Relaxed crystal structures

BaPd4Ag (Cmmm), relaxed in r2SCAN:
{"group": "Cmmm", "cell": {"a": 5.481, "b": 9.777, "c": 4.462}, "sites": [["Ba", "2a", 0, 0, 0], ["Pd", "4i", 0, 0.3195, 0], ["Ag", "2c", 0.5, 0, 0.5], ["Pd", "4f", 0.25, 0.25, 0.5]]}

Ba2Pd15Ag2 (R-3m), relaxed in r2SCAN:
{"group": "R-3m", "cell": {"a": 9.319, "c": 13.576}, "sites": [["Ba", "6c", 0, 0, 0.3435], ["Ag", "6c", 0, 0, 0.0985], ["Pd", "9d", 0.5, 0, 0.5], ["Pd", "18f", 0.2953, 0, 0], ["Pd", "18h", 0.5002, 0.4998, 0.1555]]}

Ba2Ni3Pd12Ag2 (R-3m), relaxed in r2SCAN:
{"group": "R-3m", "cell": {"a": 9.215, "c": 13.293}, "sites": [["Ba", "6c", 0, 0, 0.3498], ["Ag", "6c", 0, 0, 0.1], ["Ni", "9d", 0.5, 0, 0.5], ["Pd", "18f", 0.2923, 0, 0], ["Pd", "18h", 0.5074, 0.4926, 0.1507]]}

Ba2Ni3Pd12Ag2 (R-3m), no spin, relaxed in r2SCAN:
{"group": "R-3m", "cell": {"a": 9.189, "c": 13.228}, "sites": [["Ba", "6c", 0, 0, 0.348], ["Ag", "6c", 0, 0, 0.1008], ["Ni", "9d", 0.5, 0, 0.5], ["Pd", "18f", 0.2923, 0, 0], ["Pd", "18h", 0.5057, 0.4943, 0.1522]]}

Ba2Pt9Ag2Zn6 (R-3m), relaxed in r2SCAN:
{"group": "R-3m", "cell": {"a": 9.693, "c": 12.383}, "sites": [["Ba", "6c", 0, 0, 0.3541], ["Ag", "6c", 0, 0, 0.1067], ["Pt", "9d", 0.5, 0, 0.5], ["Zn", "18f", 0.3108, 0, 0], ["Pt", "18h", 0.5026, 0.4974, 0.1595]]}

Ba2Pt8Ag2Zn7 (C2/m), relaxed in r2SCAN:
{"group": "C2/m", "cell": {"a": 10.127, "b": 9.525, "c": 6.952, "beta": 91.93}, "sites": [["Ba", "4i", 0.3601, 0, 0.6518], ["Ag", "4i", 0.111, 0, 0.9056], ["Zn", "2c", 0, 0, 0.5], ["Pt", "4e", 0.25, 0.25, 0], ["Zn", "4g", 0, 0.2984, 0], ["Zn", "8j", 0.1649, 0.1571, 0.3173], ["Pt", "4i", 0.6569, 0, 0.845], ["Pt", "8j", 0.4115, 0.2652, 0.3387]]}

Ba2Pt9Ag2Cd6 (R-3m), relaxed in r2SCAN:
{"group": "R-3m", "cell": {"a": 9.782, "c": 13.531}, "sites": [["Ba", "6c", 0, 0, 0.3556], ["Ag", "6c", 0, 0, 0.1059], ["Pt", "9d", 0.5, 0, 0.5], ["Cd", "18f", 0.3088, 0, 0], ["Pt", "18h", 0.5019, 0.4981, 0.1586]]}

Ba2Pt9Ag2Hg6 (R-3m), no spin, relaxed in r2SCAN:
{"group": "R-3m", "cell": {"a": 9.801, "c": 13.696}, "sites": [["Ba", "6c", 0, 0, 0.3546], ["Ag", "6c", 0, 0, 0.1082], ["Pt", "9d", 0.5, 0, 0.5], ["Hg", "18f", 0.3139, 0, 0], ["Pt", "18h", 0.5018, 0.4982, 0.16]]}

Ba2Pt10Ag2Hg5 (C2), relaxed in r2SCAN:
{"group": "C2", "cell": {"a": 10.756, "b": 9.713, "c": 7.194, "beta": 97.19}, "sites": [["Ba", "4c", 0.3571, 0, 0.6625], ["Ag", "4c", 0.1059, 0.0087, 0.8972], ["Pt", "2b", 0, 0.0035, 0.5], ["Pt", "4c", 0.248, 0.2554, -0.0003], ["Pt", "2a", 0, 0.3106, 0], ["Hg", "2a", 0, 0.7052, 0], ["Hg", "4c", 0.1588, 0.1571, 0.313], ["Hg", "4c", 0.1625, 0.8464, 0.3198], ["Pt", "4c", 0.6557, 0.0022, 0.8483], ["Pt", "4c", 0.4095, 0.2561, 0.339], ["Pt", "4c", 0.4132, 0.7527, 0.3362]]}
